Relaxed structures from a DFT study of Y in place of Zr paired with a vacancy of O at the 180° domain wall on (010) in polar orthorhombic (Pca21) ZrO2

They can include metastable forms and reference structures, such as a clean host or a free molecule. Learned potentials proposed many of the starting structures, and made any amorphous part.

The defect with the wall at one place (O111YZr55, charge +1), relaxed in r2SCAN+rVV10:
167
Lattice="5.0826 5.2714 0 -5.0826 5.2714 0 0.0007 0.0002 35.3542" pbc="T T T"
O -1.219 1.377 0.221
O -3.761 6.53 0.224
O 1.321 6.53 0.223
O -1.219 6.648 0.221
Zr 0.082 2.815 1.148
Zr 0.082 8.086 1.148
Zr -2.459 5.098 1.151
Zr 2.623 5.098 1.151
O -3.108 3.315 2.125
O 1.974 3.315 2.126
O -0.565 4.605 2.125
O -0.565 9.876 2.126
O -0.549 1.974 2.899
O -3.088 5.95 2.9
O 1.994 5.951 2.9
O -0.549 7.246 2.9
Zr 0.11 0.181 3.845
Zr 0.109 5.453 3.845
Zr -2.431 7.748 3.848
Zr 2.651 7.748 3.847
O -1.166 3.888 4.833
O -3.707 4.048 4.832
O 1.377 4.048 4.833
O -1.167 9.158 4.835
O -1.155 1.245 5.237
O -1.154 6.517 5.24
O -3.697 6.691 5.239
O 1.387 6.69 5.239
Zr 0.102 2.817 6.182
Zr -2.439 5.124 6.188
Zr 2.645 5.125 6.185
Zr 0.106 8.088 6.186
O -3.133 3.355 7.2
O 1.938 3.363 7.208
O -0.594 4.591 7.205
O -0.597 9.86 7.203
O -0.575 1.967 7.914
O -3.112 5.985 7.919
O 1.968 5.985 7.923
O -0.569 7.238 7.922
Zr 0.121 0.188 8.878
Zr 0.132 5.455 8.876
Zr -2.419 7.773 8.877
Zr 2.667 7.767 8.881
O -1.148 3.88 9.902
O -3.697 4.072 9.895
O 1.397 4.088 9.926
O -1.163 9.155 9.9
O -1.135 1.234 10.264
O 1.411 1.464 10.273
O -1.126 6.513 10.273
O 1.416 6.726 10.295
Zr 0.114 2.828 11.244
Zr -2.414 5.15 11.217
Zr 0.103 8.089 11.224
Zr 2.657 5.162 11.252
O -3.226 3.429 12.302
O -0.642 4.575 12.317
O -0.655 9.817 12.279
O 1.852 3.445 12.38
O -0.642 1.929 12.89
O -3.112 6.044 12.894
O 1.953 5.999 13.005
O -0.569 7.195 12.963
Zr -2.412 2.565 13.899
Zr -4.873 5.449 13.865
Zr -2.327 7.816 13.924
Zr 0.179 5.426 13.973
O -1.118 3.843 14.967
O -1.073 9.175 14.988
O -3.628 4.205 15.059
O -1.082 1.223 15.21
O 1.413 1.568 15.169
O -1.116 6.471 15.324
O 1.421 6.889 15.317
O 1.405 4.169 15.359
Zr 0.036 2.678 16.282
Zr -2.398 5.226 16.387
Zr 2.735 5.389 16.373
Zr 0.051 8.081 16.378
O -0.742 4.343 17.43
O -3.547 3.711 17.58
O 3.712 4.085 17.581
O -1.075 1.675 17.702
O -3.455 6.626 17.666
O 1.644 6.073 17.932
O -0.797 6.935 17.927
Y -4.959 5.322 18.956
Zr 0.059 5.358 19.081
Zr -2.308 7.72 19.141
Zr 2.579 7.708 19.103
O 1.453 3.993 19.876
O -1.126 3.774 20.025
O -3.63 3.974 20.142
O -1.107 9.023 20.184
O -1.169 6.451 20.401
O 3.872 6.505 20.383
O -3.657 6.626 20.387
O 1.35 6.606 20.418
Zr 0.129 2.716 21.407
Zr 2.684 5.064 21.425
Zr -2.418 5.055 21.465
Zr 0.168 8.04 21.502
O 1.979 3.279 22.348
O -0.518 4.562 22.344
O -3.083 3.286 22.447
O -0.552 9.853 22.421
O -0.57 1.925 23.133
O -3.122 5.927 23.148
O 1.966 5.923 23.128
O -0.597 7.183 23.155
Zr 0.084 5.403 24.125
Zr -2.468 7.708 24.13
Zr 0.085 0.145 24.157
Zr 2.634 7.689 24.167
O 1.321 3.867 25.055
O -1.218 3.983 25.053
O 1.322 9.132 25.075
O -1.224 9.253 25.065
O -1.186 1.231 25.513
O -1.196 6.503 25.499
O -3.73 6.627 25.506
O 1.344 6.606 25.5
Zr 0.055 2.792 26.463
Zr -2.49 5.071 26.46
Zr 2.591 5.064 26.465
Zr 0.044 8.052 26.456
O -1.845 3.28 27.405
O -4.394 4.582 27.409
O 0.693 4.58 27.409
O -1.851 8.549 27.411
O 0.69 1.942 28.188
O -1.852 5.924 28.187
O 3.228 5.924 28.187
O 0.691 7.212 28.184
Zr 0.034 0.151 29.157
Zr 0.035 5.425 29.159
Zr -2.508 7.717 29.163
Zr 2.575 7.719 29.158
O 1.301 3.863 30.109
O -1.241 4.014 30.108
O 3.842 4.013 30.109
O 1.302 9.133 30.109
O -1.237 1.378 30.528
O -3.779 6.5 30.53
O 1.304 6.501 30.528
O -1.236 6.648 30.53
Zr 0.032 2.795 31.49
Zr -2.508 5.088 31.493
Zr 2.574 5.089 31.492
Zr 0.033 8.068 31.49
O -4.399 4.592 32.45
O 0.683 4.592 32.449
O -1.855 3.297 32.451
O -1.855 8.569 32.45
O 0.694 1.961 33.23
O -1.849 5.933 33.23
O 3.234 5.934 33.23
O 0.695 7.232 33.23
Zr 0.05 0.174 34.188
Zr 0.05 5.445 34.187
Zr -2.491 7.727 34.19
Zr 2.591 7.727 34.19
O -1.193 3.895 35.131
O -3.733 4.011 35.128
O 1.35 4.011 35.128
O -1.193 9.167 35.131
